Relaxed crystal structures

CsFeCrTe2 (I-4m2), relaxed in r2SCAN+rVV10:
{"group": "I-4m2", "cell": {"a": 4.345, "c": 15.736}, "sites": [["Cs", "2a", 0, 0, 0], ["Fe", "2c", 0, 0.5, 0.25], ["Cr", "2d", 0, 0.5, 0.75], ["Te", "4e", 0, 0, 0.352]]}

NaMnCrTe2 (I-4m2), relaxed in r2SCAN+rVV10:
{"group": "I-4m2", "cell": {"a": 4.236, "c": 14.646}, "sites": [["Na", "2a", 0, 0, 0], ["Mn", "2c", 0, 0.5, 0.25], ["Cr", "2d", 0, 0.5, 0.75], ["Te", "4e", 0, 0, 0.3689]]}

KMnCrTe2 (P42/mmc), relaxed in r2SCAN+rVV10:
{"group": "P4_2/mmc", "cell": {"a": 4.332, "c": 14.956}, "sites": [["K", "2c", 0, 0.5, 0], ["Mn", "2e", 0, 0, 0.25], ["Cr", "2f", 0.5, 0.5, 0.25], ["Te", "4i", 0, 0.5, 0.363]]}
